Relaxed structures from a DFT study of these cases:
- Mg on In's site with added H near the interface of amorphous HfO2 on amorphous In3GaZn2O8
- Mg on In's site near the interface of amorphous HfO2 on amorphous In3GaZn2O8

They can include metastable forms and reference structures, such as a clean host or a free molecule. Learned potentials proposed many of the starting structures, and made any amorphous part.

A periodic cell (Ga10HHf40In29MgO160Zn20), relaxed in r2SCAN:
261
Lattice="11 0 0 0 11 0 0 0 26.6804" pbc="T T T"
O 4.339 5.75 0.326
In 1.715 9.258 0.259
O 5.053 0.021 0.51
Ga 0.835 4.087 0.741
O 3.467 8.271 0.72
In 9.623 1.841 0.949
O 10.502 5.398 0.909
Zn 5.053 1.883 1.088
O 0.391 7.795 1.123
O 7.001 5.304 1.421
Zn 6.893 7.391 1.419
O 7.403 9.668 1.475
O 8.841 7.346 1.577
In 9.601 9.393 1.786
O 0.576 2.619 1.912
O 0.689 10.227 1.893
In 1.877 0.966 1.982
O 1.935 5.062 1.977
In 4.856 9.519 1.955
In 3.648 6.518 2.107
Zn 7.211 0.43 2.281
In 8.876 5.268 2.342
O 3.564 2.171 2.434
Zn 5.911 4.129 2.447
Ga 0.722 6.461 2.403
O 9.225 0.412 2.467
O 6.428 2.289 2.495
O 9.143 3.206 2.77
O 5.377 7.62 2.754
O 3.118 10.421 2.928
Zn 3.019 3.816 3.305
O 2.101 7.353 3.288
O 4.594 5.034 3.463
O 5.769 10.724 3.538
O 10.495 5.931 3.663
In 1.517 9.262 3.689
Zn 4.221 0.861 3.85
O 10.246 9.096 3.881
Zn 7.732 2.468 3.966
In 10.99 3.394 4
O 7.875 5.628 4.242
O 0.686 1.285 4.26
In 9.932 0.14 4.501
In 5.755 6.592 4.663
In 9.221 7.384 4.665
O 1.847 3.983 4.793
O 7.992 0.717 4.921
O 7.268 8.113 4.865
In 6.628 9.962 5.316
O 3.492 1.341 5.515
O 7.026 3.121 5.684
O 9.776 3.667 5.653
O 3.817 6.935 5.657
O 1.833 9.36 5.742
Ga 8.07 4.672 5.872
In 1.531 1.11 6.229
In 2.597 5.289 6.242
O 4.745 9.72 6.346
O 6.31 5.546 6.378
O 10.63 0.039 6.505
Ga 3.334 8.495 6.503
O 9.883 7.924 6.551
Ga 4.253 0.417 6.939
In 7.628 1.456 6.936
Zn 5.494 3.603 6.917
Zn 0.298 9.164 6.967
O 7.492 10.38 7.183
O 5.572 1.569 7.443
O 3.826 4.276 7.523
O 8.798 5.315 7.471
O 1.011 5.533 7.514
In 10.578 3.983 7.677
O 2.722 0.273 7.927
O 0.852 2.241 7.914
Ga 9.106 7.062 7.942
O 9.069 2.325 8.094
Zn 6.306 6.114 8.174
O 2.774 8.095 8.208
In 10.321 0.601 8.553
O 6.325 4.078 8.821
O 7.516 7.624 8.763
O 0.431 9.769 8.842
Zn 1.485 6.708 9.033
In 7.029 9.745 9.076
Zn 2.162 1.891 9.331
O 10.349 7.012 9.296
Zn 5.437 1.333 9.465
In 2.549 9.711 9.54
In 4.302 4.504 9.586
O 5.011 10.361 9.605
O 7.301 1.181 9.751
In 8.016 3.363 9.761
O 10.056 4.226 9.805
O 5.307 6.472 9.812
O 9.015 10.028 9.801
O 3.989 2.457 9.877
O 2.723 5.755 10.289
Ga 10.46 8.79 10.268
O 10.498 1.203 10.517
O 1.21 8.032 10.665
O 2.353 0.413 10.752
Ga 9.804 5.904 10.783
In 7.004 7.015 10.991
Mg 3.934 7.142 11.063
O 1.683 2.979 11.178
O 8.023 5.227 11.171
In 8.623 0.608 11.283
O 6.561 9.1 11.286
O 9.107 7.658 11.38
O 3.496 8.986 11.524
In 10.647 3.046 11.598
Ga 4.938 10.136 11.553
O 8.53 2.688 11.786
Zn 0.806 0.374 11.883
In 3.541 1.966 11.929
H 7.18 9.586 11.95
O 4.077 4.082 12.085
In 2.061 4.846 12.064
O 10.826 9.698 12.129
O 5.361 0.866 12.218
O 10.888 5.248 12.172
O 5.388 6.771 12.516
In 1.474 8.335 12.719
Zn 8.097 4.215 12.921
O 7.9 10.497 12.872
O 10.803 1.498 13.163
Ga 5.011 5.118 13.244
In 9.257 8.738 13.192
O 2.487 6.53 13.33
O 2.594 0.985 13.554
O 5.148 9.836 13.665
O 6.421 4.09 13.77
O 1.259 3.909 13.926
O 10.814 7.501 13.893
Zn 5.858 8.025 13.975
O 7.736 7.738 14.102
Hf 6.314 0.403 14.187
O 9.254 4.614 14.408
Hf 0.061 5.592 14.388
Zn 3.353 10.374 14.367
Hf 1.21 2.046 14.682
O 2.257 8.767 14.693
Zn 9.835 0.736 14.755
O 4.355 5.291 14.993
O 5.192 1.921 15.065
O 8.082 0.435 15.276
Hf 3.138 6.961 15.35
O 0.512 10.943 15.39
Zn 8.311 6.702 15.562
O 10.464 2.436 15.684
Hf 5.838 3.892 15.741
O 4.903 7.964 15.671
O 1.53 5.847 15.908
O 2.481 2.399 16.221
O 5.888 10.769 16.168
O 7.511 2.785 16.329
O 10.032 5.965 16.259
O 3.128 10.735 16.31
Hf 9.266 3.879 16.422
O 6.98 5.432 16.367
Hf 1.381 9.721 16.67
Hf 4.353 1.224 16.847
O 7.639 7.929 17.046
Hf 5.812 8.927 17.195
Hf 7.787 0.902 17.258
O 4.707 3.398 17.331
O 2.51 7.835 17.306
O 10.807 8.296 17.37
O 0.122 4.108 17.61
O 9.477 10.68 17.609
Hf 0.651 6.428 17.684
Hf 2 3.321 17.909
O 9.219 2.059 18.244
O 8.619 4.639 18.211
O 5.964 1.276 18.301
Hf 7.077 6.02 18.339
Hf 9.038 8.808 18.32
O 5.306 7.384 18.423
O 4.5 9.9 18.519
O 7.232 10.025 18.507
O 1.289 10.664 18.469
O 3.364 1.897 18.668
O 2.189 5.169 18.74
O 0.887 2.124 19.113
Hf 10.473 0.556 19.212
O 5.978 4.825 19.35
Hf 5.244 3.004 19.434
Hf 10.032 3.666 19.434
Hf 3.593 8.146 19.352
O 10.673 5.867 19.51
O 8.346 7.187 19.482
O 1.471 7.71 19.733
O 10.004 9.496 19.978
Hf 5.912 10.707 20.026
Hf 2.499 0.67 20.073
O 6.824 2.441 20.505
Hf 1.519 5.771 20.649
O 4.518 1.038 20.712
O 9.821 1.929 20.699
O 8.708 4.5 20.733
O 3.615 6.591 20.659
O 2.718 9.701 20.718
O 5.095 9.051 20.911
O 0.636 0.179 20.994
O 0.479 3.983 21.035
O 4.282 3.693 21.131
Hf 9.289 6.347 21.14
Hf 0.7 9.075 21.183
O 7.344 10.67 21.375
O 2.295 1.921 21.701
O 0.094 6.98 21.885
Hf 7.479 3.485 21.996
Hf 0.312 2.134 22.074
O 8.026 7.618 22.087
Hf 4.393 5.495 22.209
O 6.406 5.208 22.382
O 2.254 5.634 22.541
Hf 4.144 2.15 22.64
Hf 3.908 9.135 22.577
Hf 8.203 9.532 22.659
O 1.959 8.565 22.811
O 10.219 9.405 22.786
O 4.192 0.034 23.105
O 8.852 5.371 23.083
O 6.182 2.36 23.252
O 8.894 2.612 23.27
O 4.798 7.369 23.272
O 4.032 4.055 23.62
O 0.605 0.67 23.719
O 0.432 3.246 23.806
Hf 7.252 6.595 23.8
Hf 1.346 6.873 23.825
O 8.612 10.923 24.247
O 7.266 8.655 24.26
O 3.207 1.837 24.546
Hf 9.726 4.204 24.533
Hf 7.522 1.706 24.675
Hf 10.504 10.251 24.684
O 6.129 0.191 24.919
O 10.926 5.91 24.901
O 3.738 9.203 24.852
O 5.752 5.794 24.997
O 2.798 6.309 25.051
O 0.579 8.505 25.235
Hf 4.121 0.123 25.254
Hf 1.172 1.896 25.264
O 8.044 3.514 25.484
O 8.394 6.278 25.492
Hf 3.861 4.32 25.592
Hf 4.481 7.387 25.588
Hf 7.277 9.897 26.075
O 10.837 0.572 26.192
O 10.6 3.13 26.195
O 9.283 9.154 26.214
O 2.17 3.511 26.279
Zn 6.761 4.689 26.299
O 5.289 3.151 26.353
Hf 10.022 7.114 26.351
O 2.378 0.319 26.503
O 7.929 0.968 26.633
O 6.036 8.296 26.555

A periodic cell (Ga10HHf40In29MgO160Zn20), relaxed in r2SCAN:
261
Lattice="11 0 0 0 11 0 0 0 26.6804" pbc="T T T"
O 4.356 5.735 0.326
In 1.728 9.246 0.259
O 5.067 0.004 0.509
Ga 0.842 4.079 0.737
O 3.478 8.257 0.725
In 9.629 1.829 0.95
O 10.51 5.39 0.908
Zn 5.072 1.87 1.079
O 0.408 7.783 1.124
O 7.009 5.296 1.426
Zn 6.91 7.383 1.414
O 7.416 9.652 1.476
O 8.857 7.342 1.582
In 9.616 9.393 1.79
O 0.592 2.607 1.91
O 0.706 10.212 1.899
In 1.889 0.949 1.978
O 1.948 5.057 1.963
In 4.87 9.506 1.956
In 3.661 6.506 2.103
Zn 7.22 0.413 2.273
In 8.889 5.261 2.335
O 3.578 2.151 2.418
Ga 0.736 6.452 2.401
O 9.235 0.407 2.483
O 6.435 2.274 2.495
Zn 5.93 4.116 2.458
O 9.148 3.195 2.758
O 5.392 7.607 2.753
O 3.133 10.404 2.93
Zn 3.028 3.797 3.27
O 2.117 7.332 3.302
O 4.599 5.02 3.462
O 5.787 10.71 3.542
O 10.511 5.925 3.661
In 1.54 9.248 3.705
Zn 4.237 0.846 3.842
O 10.268 9.093 3.881
Zn 7.759 2.414 3.952
In 10.989 3.37 3.977
O 7.895 5.63 4.225
O 0.695 1.278 4.272
In 9.954 0.123 4.528
In 5.774 6.589 4.649
O 1.842 3.966 4.749
In 9.242 7.382 4.657
O 7.287 8.104 4.884
O 8.014 0.69 4.953
In 6.641 9.954 5.33
O 3.504 1.338 5.499
O 9.81 3.677 5.647
O 7.071 3.094 5.652
O 3.839 6.936 5.661
Ga 8.102 4.655 5.838
O 1.861 9.325 5.759
In 2.556 5.324 6.141
In 1.546 1.179 6.247
O 6.313 5.505 6.334
O 4.751 9.728 6.351
O 10.671 0.057 6.533
O 9.94 7.945 6.524
Ga 3.362 8.487 6.528
Zn 5.505 3.587 6.779
Ga 4.263 0.428 6.934
In 7.621 1.447 6.975
Zn 0.341 9.187 6.993
O 7.457 10.379 7.212
O 3.776 4.168 7.327
O 5.557 1.604 7.446
O 8.812 5.344 7.429
O 1.061 5.529 7.528
In 10.578 4.001 7.682
O 2.739 0.351 7.938
O 0.865 2.288 7.94
Ga 9.154 7.09 7.909
O 9.081 2.337 8.088
Zn 6.445 6.094 8.128
O 2.839 8.092 8.252
In 10.323 0.593 8.579
O 6.337 4.081 8.728
O 7.559 7.621 8.707
O 0.501 9.772 8.872
Zn 1.493 6.727 9.045
In 7.01 9.727 9.106
In 4.277 4.605 9.274
O 10.385 7.013 9.264
Zn 2.162 1.993 9.37
Zn 5.388 1.396 9.476
In 2.643 9.773 9.532
O 4.946 10.453 9.592
O 7.269 1.224 9.72
O 5.309 6.472 9.713
O 9.051 10.054 9.745
In 8.003 3.373 9.75
O 10.04 4.242 9.801
O 4.038 2.631 10.033
O 2.781 5.689 10.305
Ga 10.495 8.787 10.258
O 10.423 1.231 10.532
O 2.27 0.461 10.722
O 1.234 7.949 10.692
Ga 9.79 5.92 10.764
Mg 3.929 7.201 10.934
In 6.991 7.077 10.951
O 7.983 5.267 11.143
O 6.608 9.098 11.146
O 1.668 2.978 11.219
In 8.519 0.583 11.265
O 9.135 7.665 11.323
O 3.517 9.032 11.491
In 10.6 3.051 11.623
H 4.54 3.805 11.578
Ga 5.073 10.077 11.55
O 8.477 2.714 11.78
Zn 0.707 0.364 11.852
In 3.44 1.764 11.97
In 2.012 4.848 12.067
O 10.821 9.67 12.086
O 5.363 0.866 12.22
O 10.86 5.248 12.163
O 4.058 3.969 12.405
O 5.299 6.798 12.466
In 1.426 8.312 12.736
Zn 8.088 4.261 12.906
O 8.051 10.69 13.046
In 9.15 8.78 13.107
O 10.781 1.502 13.164
Ga 5.033 5.259 13.381
O 2.39 6.48 13.389
O 2.533 0.91 13.618
O 5.158 9.839 13.644
O 6.427 4.188 13.806
O 1.214 3.896 13.932
O 10.726 7.526 13.879
Zn 5.849 8.056 13.945
O 7.7 7.691 14.046
Hf 6.334 0.396 14.208
O 9.25 4.632 14.404
Hf 0.053 5.627 14.387
Zn 3.372 10.322 14.396
Zn 9.738 0.707 14.681
Hf 1.139 2.032 14.71
O 2.218 8.755 14.702
O 5.215 1.939 15.074
O 4.327 5.314 15.075
O 8.041 0.424 15.412
Hf 3.102 6.983 15.404
O 0.43 10.939 15.406
Zn 8.306 6.724 15.545
O 10.396 2.419 15.683
O 4.887 7.977 15.651
Hf 5.843 3.882 15.777
O 1.506 5.843 15.931
O 5.792 10.741 16.144
O 2.451 2.393 16.222
O 10.02 5.982 16.263
O 3.074 10.736 16.322
O 7.501 2.808 16.378
Hf 9.258 3.905 16.419
O 6.989 5.44 16.373
Hf 1.323 9.743 16.675
Hf 4.325 1.216 16.834
O 7.638 7.942 17.04
Hf 5.803 8.926 17.187
Hf 7.794 0.93 17.334
O 4.671 3.401 17.338
O 2.494 7.832 17.319
O 10.79 8.297 17.391
O 0.114 4.104 17.609
Hf 0.631 6.426 17.698
O 9.48 10.685 17.668
Hf 1.998 3.321 17.914
O 8.624 4.649 18.222
O 5.934 1.27 18.299
O 9.22 2.066 18.29
Hf 7.076 6.021 18.341
Hf 9.025 8.813 18.338
O 5.294 7.376 18.411
O 4.489 9.889 18.525
O 7.215 10.03 18.507
O 1.273 10.668 18.488
O 3.35 1.885 18.668
O 2.179 5.168 18.749
O 0.881 2.133 19.132
Hf 10.471 0.557 19.25
O 5.976 4.813 19.337
Hf 5.232 2.996 19.434
Hf 10.037 3.67 19.445
Hf 3.588 8.14 19.353
O 10.669 5.864 19.523
O 8.337 7.188 19.49
O 1.468 7.706 19.744
O 9.996 9.481 20.01
Hf 5.896 10.695 20.03
Hf 2.494 0.665 20.08
O 6.821 2.431 20.497
O 4.513 1.034 20.717
O 9.818 1.936 20.732
O 8.707 4.501 20.742
Hf 1.52 5.769 20.659
O 3.618 6.585 20.663
O 2.717 9.696 20.726
O 5.093 9.037 20.914
O 0.637 0.176 21.016
O 4.283 3.688 21.134
O 0.48 3.987 21.052
Hf 9.289 6.347 21.147
Hf 0.699 9.068 21.195
O 7.338 10.661 21.374
O 2.299 1.92 21.709
O 0.096 6.975 21.897
Hf 7.482 3.47 21.99
Hf 0.319 2.138 22.088
O 8.024 7.617 22.092
Hf 4.4 5.489 22.21
O 6.413 5.198 22.381
O 2.262 5.63 22.548
Hf 4.147 2.143 22.642
Hf 3.908 9.126 22.581
Hf 8.206 9.532 22.662
O 1.962 8.558 22.821
O 10.221 9.398 22.801
O 4.196 0.024 23.108
O 8.861 5.375 23.092
O 6.185 2.352 23.253
O 8.89 2.614 23.283
O 4.803 7.362 23.277
O 4.037 4.048 23.62
O 0.608 0.666 23.73
O 0.436 3.244 23.819
Hf 7.26 6.589 23.802
Hf 1.351 6.865 23.832
O 7.272 8.652 24.264
O 8.615 10.923 24.253
O 3.212 1.829 24.549
Hf 9.727 4.201 24.542
Hf 7.521 1.707 24.684
Hf 10.506 10.246 24.692
O 6.133 0.186 24.919
O 10.932 5.903 24.909
O 3.742 9.194 24.858
O 5.76 5.784 24.995
O 2.804 6.299 25.06
O 0.584 8.499 25.241
Hf 4.127 0.114 25.254
Hf 1.178 1.888 25.271
O 8.054 3.507 25.504
O 8.399 6.274 25.499
Hf 3.87 4.308 25.591
Hf 4.49 7.376 25.587
Hf 7.282 9.89 26.076
O 10.845 0.564 26.205
O 10.606 3.121 26.201
O 9.289 9.15 26.219
O 5.303 3.133 26.339
O 2.18 3.501 26.282
Zn 6.764 4.685 26.304
Hf 10.031 7.111 26.355
O 2.388 0.307 26.506
O 7.93 0.957 26.643
O 6.044 8.286 26.556

A periodic cell (Ga10HHf40In29MgO160Zn20, charge +2), relaxed in HSE06:
261
Lattice="11 0 0 0 11 0 0 0 26.6804" pbc="T T T"
O 4.332 5.784 0.339
In 1.711 9.235 0.251
O 5.024 0.041 0.538
O 3.465 8.288 0.739
Ga 0.831 4.074 0.751
O 10.513 5.4 0.94
In 9.647 1.825 0.953
Zn 5.042 1.9 1.072
O 0.404 7.792 1.135
O 7.016 5.332 1.432
Zn 6.905 7.419 1.417
O 7.428 9.656 1.46
O 8.86 7.358 1.6
In 9.594 9.407 1.793
In 1.898 0.943 1.886
O 0.583 2.591 1.921
In 4.842 9.522 1.948
O 0.679 10.226 1.89
O 1.933 5.056 1.983
In 3.652 6.534 2.116
Zn 7.2 0.459 2.16
In 8.877 5.277 2.345
O 3.534 2.168 2.386
Zn 5.892 4.139 2.383
Ga 0.718 6.449 2.398
O 9.213 0.42 2.493
O 6.396 2.296 2.526
O 9.135 3.22 2.784
O 5.378 7.636 2.773
O 3.097 10.421 2.935
Zn 3.002 3.813 3.251
O 2.098 7.344 3.294
O 4.59 5.033 3.449
O 5.783 10.734 3.501
In 1.499 9.25 3.647
O 10.494 5.943 3.676
Zn 4.237 0.888 3.767
O 10.25 9.117 3.913
Zn 7.712 2.437 3.973
In 10.956 3.4 3.976
O 0.599 1.331 4.326
O 7.892 5.637 4.261
In 9.919 0.141 4.519
In 5.814 6.558 4.622
In 9.247 7.388 4.677
O 1.836 3.926 4.776
O 7.297 8.102 4.897
O 8.001 0.699 4.989
In 6.648 9.958 5.243
O 3.467 1.42 5.416
O 9.761 3.67 5.649
O 3.86 6.883 5.631
O 7.027 3.109 5.716
O 1.813 9.229 5.725
Ga 8.065 4.661 5.867
In 2.613 5.247 6.142
In 1.518 1.261 6.194
O 4.722 9.767 6.217
Ga 3.389 8.497 6.296
O 6.315 5.538 6.378
O 10.675 0.034 6.563
O 9.911 7.896 6.588
Ga 4.254 0.479 6.773
Zn 5.476 3.659 6.931
In 7.573 1.441 6.97
Zn 0.294 9.179 6.954
O 7.311 10.38 7.2
O 5.51 1.618 7.428
O 0.961 5.468 7.357
O 8.806 5.302 7.492
In 10.506 3.932 7.64
O 3.797 4.367 7.556
O 2.723 0.329 7.764
O 0.834 2.269 7.937
Ga 9.191 7.015 7.979
O 9.034 2.307 8.11
Zn 6.356 6.098 8.19
O 3.039 8.1 8.167
In 10.332 0.608 8.55
H 3.8 7.634 8.566
O 7.587 7.557 8.773
O 6.296 4.151 8.876
O 0.562 9.625 8.919
Zn 1.387 6.334 8.957
In 6.981 9.679 9.067
In 2.691 9.984 9.35
Zn 5.346 1.34 9.414
Zn 2.09 2.078 9.409
O 10.534 7.049 9.379
In 4.274 4.572 9.616
O 9.015 10.094 9.626
O 7.215 1.208 9.717
O 4.856 10.378 9.668
In 7.989 3.387 9.755
O 10.021 4.263 9.803
O 5.134 6.593 9.759
O 3.961 2.531 9.894
Ga 10.296 8.855 10.172
O 2.581 5.812 10.318
O 10.419 1.163 10.516
O 2.34 0.505 10.716
Ga 9.734 5.894 10.828
In 6.907 7.067 10.974
O 2.631 8.636 11.064
O 6.638 9.129 11.103
In 8.477 0.614 11.236
O 1.625 3.023 11.171
O 7.951 5.287 11.18
Mg 3.837 7.07 11.318
O 9.085 7.689 11.269
In 10.605 3.009 11.617
Ga 5.194 10.183 11.599
O 8.507 2.717 11.744
Zn 0.774 0.327 11.804
In 3.574 1.958 11.937
O 10.979 9.472 11.879
O 3.629 9.093 12.043
O 4.037 4.145 12.055
In 2.009 4.818 12.139
O 5.454 0.935 12.23
O 10.851 5.274 12.18
O 5.403 6.745 12.532
Zn 8.024 4.214 12.923
In 1.351 8.308 12.947
O 8.18 10.667 13.007
O 10.851 1.44 13.12
In 9.118 8.758 13.072
O 2.558 6.607 13.197
Ga 4.992 5.105 13.28
O 2.64 1.006 13.544
O 5.268 9.878 13.655
O 6.366 4.045 13.79
O 1.192 3.908 13.93
O 10.663 7.506 13.872
Zn 5.874 8.035 13.989
O 7.728 7.683 14.059
Hf 6.376 0.456 14.269
O 9.204 4.558 14.408
Hf 10.959 5.564 14.399
Zn 3.41 10.38 14.361
Zn 9.8 0.698 14.697
Hf 1.195 1.997 14.698
O 2.255 8.77 14.744
O 4.318 5.302 15.002
O 5.193 1.919 15.102
O 8.085 0.439 15.388
Hf 3.148 6.988 15.415
O 0.511 10.924 15.362
O 10.441 2.414 15.639
Zn 8.274 6.723 15.588
O 4.904 7.993 15.668
Hf 5.819 3.893 15.79
O 1.473 5.909 15.825
O 2.454 2.381 16.229
O 9.992 5.938 16.246
O 5.864 10.771 16.183
O 3.119 10.729 16.297
O 7.479 2.79 16.369
Hf 9.253 3.842 16.447
O 6.944 5.446 16.386
Hf 1.374 9.732 16.703
Hf 4.341 1.211 16.877
O 7.647 7.944 17.061
Hf 5.818 8.937 17.221
Hf 7.793 0.914 17.335
O 4.663 3.387 17.344
O 2.502 7.819 17.288
O 10.806 8.286 17.382
O 0.132 4.108 17.59
Hf 0.637 6.404 17.665
O 9.48 10.69 17.668
Hf 2.011 3.314 17.921
O 9.245 2.089 18.232
O 8.63 4.653 18.212
O 5.953 1.274 18.332
Hf 7.082 6.022 18.361
O 5.314 7.393 18.43
Hf 9.048 8.813 18.35
O 4.501 9.903 18.529
O 7.226 10.03 18.521
O 1.294 10.682 18.48
O 3.363 1.889 18.685
O 2.173 5.184 18.708
O 0.895 2.141 19.131
Hf 10.488 0.572 19.24
O 5.978 4.811 19.331
Hf 10.048 3.686 19.445
Hf 3.626 8.151 19.414
Hf 5.245 2.999 19.465
O 10.684 5.881 19.506
O 8.35 7.195 19.5
O 1.51 7.727 19.759
O 10.024 9.498 19.997
Hf 5.896 10.701 20.046
Hf 2.501 0.683 20.105
O 6.826 2.445 20.526
Hf 1.532 5.788 20.646
O 4.517 1.038 20.734
O 9.83 1.952 20.701
O 8.711 4.511 20.735
O 3.629 6.557 20.659
O 2.717 9.72 20.751
O 5.067 9.031 20.912
O 0.638 0.195 21.007
O 0.485 4.001 21.034
Hf 9.3 6.351 21.149
O 4.301 3.69 21.161
Hf 0.709 9.081 21.201
O 7.328 10.641 21.386
O 2.302 1.932 21.726
O 0.108 6.986 21.884
Hf 7.488 3.495 22.01
Hf 0.319 2.154 22.08
O 8.044 7.615 22.106
Hf 4.393 5.495 22.24
O 6.41 5.215 22.399
O 2.258 5.64 22.542
Hf 3.899 9.143 22.608
Hf 4.155 2.154 22.665
Hf 8.211 9.528 22.672
O 1.961 8.565 22.83
O 10.223 9.411 22.802
O 4.212 0.038 23.128
O 8.857 5.365 23.086
O 6.196 2.365 23.275
O 8.892 2.618 23.289
O 4.79 7.378 23.28
O 4.037 4.053 23.645
O 0.597 0.684 23.721
O 0.426 3.256 23.817
Hf 7.266 6.588 23.805
Hf 1.349 6.867 23.827
O 7.281 8.646 24.271
O 8.612 10.912 24.272
O 3.212 1.829 24.571
Hf 9.72 4.215 24.553
Hf 7.532 1.71 24.686
Hf 10.516 10.257 24.69
O 10.934 5.915 24.919
O 3.736 9.205 24.858
O 6.138 0.199 24.957
O 5.756 5.817 25.008
O 2.807 6.309 25.055
O 0.585 8.507 25.245
Hf 4.128 0.119 25.264
Hf 1.17 1.914 25.252
O 8.048 3.508 25.5
O 8.415 6.258 25.499
Hf 3.847 4.351 25.61
Hf 4.487 7.397 25.593
Hf 7.305 9.882 26.06
O 10.843 0.589 26.193
O 10.6 3.137 26.212
O 9.307 9.151 26.224
O 2.169 3.509 26.293
Zn 6.779 4.713 26.299
O 5.283 3.221 26.41
Hf 10.032 7.116 26.366
O 2.368 0.285 26.497
O 6.031 8.32 26.56
O 7.934 0.97 26.67
